Relaxed structures: Fm-3m CaF2(111) on Pnma Cd2GeAs4(100)

8 cells of CaF2(111) on 1 of Cd2GeAs4(100), with [10-1] along [010]; the film is strained by −3.4% and −4.2% in the plane and +4.2% along its normal. The learned potential PET-MAD placed the film on the substrate, for up to three pairs of terminations. DFT then relaxed up to 6 Å on each side of the interface, with the rest of the substrate held and the rest of the film rigid, and the same atoms of each slab alone.

The interface (56 As, 48 Ca, 28 Cd, 96 F and 14 Ge atoms), relaxed in r2SCAN+rVV10:
242
Lattice="7.4164 0 0 0 12.7301 0 0 0 57.6" pbc="T T F"
As 1.854 12.379 6.848
Ge 5.564 5.443 7.021
As 1.857 5.374 7.135
As 3.788 8.623 7.458
As 7.34 8.62 7.454
Cd 0.331 1.641 7.749
Cd 3.379 1.635 7.754
As 3.714 4.215 8.215
As 7.415 4.215 8.214
Ge 1.857 7.505 8.421
Cd 0.101 11.1 8.489
Cd 3.604 11.102 8.491
As 5.566 0.368 8.627
As 5.563 7.472 8.642
As 1.854 0.993 10.708
Cd 0.178 4.727 10.795
Cd 3.529 4.726 10.796
As 1.855 6.883 10.809
Ge 5.564 1.029 10.931
As 3.794 10.509 11.16
As 7.333 10.507 11.161
As 0.098 2.228 11.822
As 3.61 2.228 11.822
Ge 1.854 11.678 12.073
As 5.562 5.852 12.172
Cd 3.898 8.021 12.164
Cd 7.226 8.021 12.164
As 5.562 11.749 12.326
As 1.854 5.384 14.284
Cd 0.19 1.656 14.446
Cd 3.518 1.656 14.446
As 1.854 12.217 14.437
Ge 5.562 5.313 14.536
As 3.806 8.593 14.787
As 7.318 8.593 14.787
As 0.098 4.137 15.438
As 3.61 4.137 15.438
Ge 1.854 7.417 15.688
As 5.562 0.513 15.788
Cd 3.898 11.075 15.779
Cd 7.226 11.075 15.779
As 5.562 7.346 15.941
As 1.854 0.981 17.899
Cd 0.19 4.71 18.061
Cd 3.518 4.71 18.061
As 1.854 6.878 18.052
Ge 5.562 1.052 18.152
As 3.806 10.502 18.402
As 7.318 10.502 18.402
As 0.098 2.228 19.053
As 3.61 2.228 19.053
Ge 1.854 11.678 19.303
As 5.562 5.852 19.403
Cd 3.898 8.021 19.394
Cd 7.226 8.021 19.394
As 5.562 11.749 19.556
As 1.854 5.384 21.514
Cd 0.19 1.656 21.676
Cd 3.518 1.656 21.676
As 1.854 12.217 21.668
Ge 5.562 5.313 21.767
As 3.806 8.593 22.018
As 7.318 8.593 22.018
As 0.098 4.137 22.668
As 3.61 4.137 22.668
Ge 1.854 7.417 22.919
As 5.562 0.513 23.018
Cd 3.898 11.075 23.009
Cd 7.226 11.075 23.009
As 5.562 7.346 23.171
As 1.854 0.981 25.129
Cd 0.19 4.71 25.292
Cd 3.518 4.71 25.292
As 1.854 6.878 25.283
Ge 5.562 1.052 25.382
As 3.806 10.502 25.633
As 7.318 10.502 25.633
As 0.106 2.228 26.269
As 3.603 2.229 26.269
Ge 1.853 11.683 26.54
Cd 3.919 8.015 26.635
Cd 7.212 8.02 26.648
As 5.567 5.829 26.657
As 5.562 11.73 26.765
Cd 3.725 1.609 28.875
Cd 7.403 1.599 28.872
As 1.867 12.27 28.868
As 1.865 5.216 29.036
Ge 5.574 5.241 29.025
As 3.793 8.587 29.269
As 7.355 8.599 29.284
Cd 4.119 11.158 29.779
Cd 7.076 11.166 29.889
As 0.058 4.034 30.009
As 3.673 4.038 30.015
Ge 1.867 7.474 30.303
As 5.566 0.543 30.447
As 5.574 7.319 30.359
F 0.12 12.082 32.641
F 1.869 2.638 32.72
F 1.87 9.067 32.736
F 3.631 12.103 32.678
F 5.578 2.731 32.765
F 0.03 5.884 32.778
F 3.709 5.884 32.78
F 5.58 9.129 32.799
Ca 5.574 0.548 33.499
Ca 1.87 0.527 33.598
Ca 0.018 3.731 33.571
Ca 3.72 3.732 33.572
Ca 1.87 6.904 33.647
Ca 5.578 6.927 33.602
Ca 0.023 10.089 33.698
Ca 3.72 10.094 33.692
F 0.001 1.553 34.396
F 3.737 1.563 34.403
F 1.869 4.773 34.456
F 5.578 4.809 34.455
F 0.02 7.972 34.484
F 3.721 7.976 34.482
F 1.868 11.148 34.523
F 5.584 11.21 34.464
F 1.869 0.566 35.997
F 5.577 0.568 36.01
F 0.015 3.716 35.978
F 3.725 3.72 35.98
F 1.87 6.914 36.021
F 5.578 6.928 36.018
F 0.003 10.102 36.038
F 3.738 10.105 36.035
Ca 0.009 1.612 36.836
Ca 3.729 1.613 36.837
Ca 1.87 4.778 36.843
Ca 5.578 4.787 36.831
Ca 0.012 7.968 36.873
Ca 3.728 7.969 36.872
Ca 1.87 11.169 36.877
Ca 5.578 11.181 36.867
F 1.869 2.665 37.695
F 5.578 2.675 37.698
F 0.016 5.836 37.693
F 3.724 5.837 37.694
F 1.871 9.035 37.702
F 5.578 9.039 37.71
F 0.02 12.225 37.705
F 3.72 12.225 37.705
F 0.016 1.62 39.257
F 3.724 1.62 39.257
F 1.87 4.803 39.257
F 5.578 4.803 39.257
F 0.016 7.985 39.257
F 3.724 7.985 39.257
F 1.87 11.168 39.257
F 5.578 11.168 39.257
Ca 1.87 2.675 40.104
Ca 5.578 2.675 40.104
Ca 0.016 5.858 40.104
Ca 3.724 5.858 40.104
Ca 1.87 9.04 40.104
Ca 5.578 9.04 40.104
Ca 0.016 12.223 40.104
Ca 3.724 12.223 40.104
F 1.87 0.547 40.95
F 5.578 0.547 40.95
F 0.016 3.73 40.95
F 3.724 3.73 40.95
F 1.87 6.912 40.95
F 5.578 6.912 40.95
F 0.016 10.095 40.95
F 3.724 10.095 40.95
F 1.87 2.681 42.522
F 5.578 2.681 42.522
F 0.016 5.864 42.522
F 3.724 5.864 42.522
F 1.87 9.046 42.522
F 5.578 9.046 42.522
F 0.016 12.229 42.522
F 3.724 12.229 42.522
Ca 1.87 0.553 43.368
Ca 5.578 0.553 43.368
Ca 0.016 3.736 43.368
Ca 3.724 3.736 43.368
Ca 1.87 6.918 43.368
Ca 5.578 6.918 43.368
Ca 0.016 10.101 43.368
Ca 3.724 10.101 43.368
F 0.016 1.608 44.214
F 3.724 1.608 44.214
F 1.87 4.791 44.214
F 5.578 4.791 44.214
F 0.016 7.973 44.214
F 3.724 7.973 44.214
F 1.87 11.156 44.214
F 5.578 11.156 44.214
F 1.869 0.56 45.785
F 5.577 0.56 45.785
F 0.015 3.743 45.785
F 3.723 3.743 45.785
F 1.869 6.926 45.785
F 5.577 6.926 45.785
F 0.015 10.108 45.785
F 3.723 10.108 45.785
Ca 0.011 1.618 46.64
Ca 3.719 1.618 46.64
Ca 1.865 4.8 46.64
Ca 5.573 4.8 46.64
Ca 0.011 7.983 46.64
Ca 3.719 7.983 46.64
Ca 1.865 11.165 46.64
Ca 5.573 11.165 46.64
F 1.869 2.673 47.483
F 5.578 2.673 47.483
F 0.015 5.856 47.483
F 3.724 5.856 47.483
F 1.869 9.038 47.483
F 5.578 9.038 47.483
F 0.015 12.221 47.483
F 3.724 12.221 47.483
F 0.019 1.627 49.031
F 3.727 1.627 49.031
F 1.873 4.809 49.031
F 5.582 4.809 49.031
F 0.019 7.992 49.031
F 3.727 7.992 49.031
F 1.873 11.175 49.031
F 5.582 11.175 49.031
Ca 1.872 2.681 49.891
Ca 5.58 2.681 49.891
Ca 0.018 5.864 49.891
Ca 3.726 5.864 49.891
Ca 1.872 9.046 49.891
Ca 5.58 9.046 49.891
Ca 0.018 12.229 49.891
Ca 3.726 12.229 49.891
F 1.874 0.561 50.775
F 5.582 0.561 50.775
F 0.02 3.744 50.775
F 3.728 3.744 50.775
F 1.874 6.926 50.775
F 5.582 6.926 50.775
F 0.02 10.109 50.775
F 3.728 10.109 50.775

The strained slab of Fm-3m CaF2(111) alone (48 Ca and 96 F atoms), relaxed in r2SCAN+rVV10:
144
Lattice="7.4164 0 0 0 12.7301 0 0 0 32" pbc="T T F"
F 1.868 2.674 6.987
F 5.576 2.674 6.987
F 0.014 5.857 6.987
F 3.722 5.856 6.988
F 1.868 9.039 6.987
F 5.576 9.039 6.988
F 0.014 12.222 6.987
F 3.722 12.221 6.987
Ca 1.868 0.55 7.86
Ca 5.576 0.55 7.86
Ca 0.013 3.733 7.859
Ca 3.722 3.733 7.861
Ca 1.868 6.915 7.86
Ca 5.576 6.915 7.86
Ca 0.014 10.098 7.86
Ca 3.722 10.098 7.86
F 0.014 1.607 8.711
F 3.722 1.607 8.711
F 1.867 4.79 8.711
F 5.576 4.79 8.711
F 0.014 7.972 8.711
F 3.722 7.972 8.711
F 1.867 11.155 8.711
F 5.576 11.155 8.711
F 1.867 0.559 10.259
F 5.575 0.559 10.259
F 0.013 3.741 10.259
F 3.721 3.741 10.259
F 1.867 6.924 10.259
F 5.575 6.924 10.259
F 0.013 10.107 10.259
F 3.721 10.107 10.259
Ca 0.013 1.616 11.108
Ca 3.721 1.616 11.108
Ca 1.867 4.799 11.108
Ca 5.575 4.799 11.108
Ca 0.013 7.981 11.108
Ca 3.721 7.981 11.108
Ca 1.867 11.164 11.108
Ca 5.575 11.164 11.108
F 1.867 2.673 11.955
F 5.575 2.673 11.955
F 0.013 5.856 11.955
F 3.721 5.856 11.955
F 1.867 9.038 11.955
F 5.575 9.038 11.955
F 0.013 12.221 11.955
F 3.721 12.221 11.955
F 0.012 1.626 13.518
F 3.72 1.626 13.518
F 1.866 4.808 13.518
F 5.574 4.808 13.518
F 0.012 7.991 13.518
F 3.72 7.991 13.518
F 1.866 11.173 13.518
F 5.574 11.173 13.518
Ca 1.866 2.68 14.365
Ca 5.574 2.68 14.365
Ca 0.012 5.863 14.365
Ca 3.72 5.863 14.365
Ca 1.866 9.045 14.365
Ca 5.574 9.045 14.365
Ca 0.012 12.228 14.365
Ca 3.72 12.228 14.365
F 1.866 0.553 15.211
F 5.574 0.553 15.211
F 0.012 3.735 15.211
F 3.72 3.735 15.211
F 1.866 6.918 15.211
F 5.574 6.918 15.211
F 0.012 10.1 15.211
F 3.72 10.1 15.211
F 1.866 2.686 16.782
F 5.574 2.686 16.782
F 0.012 5.869 16.782
F 3.72 5.869 16.782
F 1.866 9.052 16.782
F 5.574 9.052 16.782
F 0.012 12.234 16.782
F 3.72 12.234 16.782
Ca 1.866 0.559 17.629
Ca 5.574 0.559 17.629
Ca 0.012 3.741 17.629
Ca 3.72 3.741 17.629
Ca 1.866 6.924 17.629
Ca 5.574 6.924 17.629
Ca 0.012 10.106 17.629
Ca 3.72 10.106 17.629
F 0.012 1.614 18.475
F 3.72 1.614 18.475
F 1.866 4.796 18.475
F 5.574 4.796 18.475
F 0.012 7.979 18.475
F 3.72 7.979 18.475
F 1.866 11.161 18.475
F 5.574 11.161 18.475
F 1.865 0.566 20.046
F 5.574 0.566 20.046
F 0.011 3.748 20.046
F 3.72 3.748 20.046
F 1.865 6.931 20.046
F 5.574 6.931 20.046
F 0.011 10.114 20.046
F 3.72 10.114 20.046
Ca 0.007 1.623 20.901
Ca 3.715 1.623 20.901
Ca 1.861 4.806 20.901
Ca 5.569 4.806 20.901
Ca 0.007 7.988 20.901
Ca 3.715 7.988 20.901
Ca 1.861 11.171 20.901
Ca 5.569 11.171 20.901
F 1.866 2.678 21.744
F 5.574 2.678 21.744
F 0.012 5.861 21.744
F 3.72 5.861 21.744
F 1.866 9.044 21.744
F 5.574 9.044 21.744
F 0.012 12.226 21.744
F 3.72 12.226 21.744
F 0.015 1.632 23.292
F 3.724 1.632 23.292
F 1.869 4.815 23.292
F 5.578 4.815 23.292
F 0.015 7.997 23.292
F 3.724 7.997 23.292
F 1.869 11.18 23.292
F 5.578 11.18 23.292
Ca 1.868 2.686 24.152
Ca 5.576 2.686 24.152
Ca 0.014 5.869 24.152
Ca 3.722 5.869 24.152
Ca 1.868 9.051 24.152
Ca 5.576 9.051 24.152
Ca 0.014 12.234 24.152
Ca 3.722 12.234 24.152
F 1.871 0.566 25.036
F 5.579 0.566 25.036
F 0.016 3.749 25.036
F 3.725 3.749 25.036
F 1.871 6.931 25.036
F 5.579 6.931 25.036
F 0.016 10.114 25.036
F 3.725 10.114 25.036
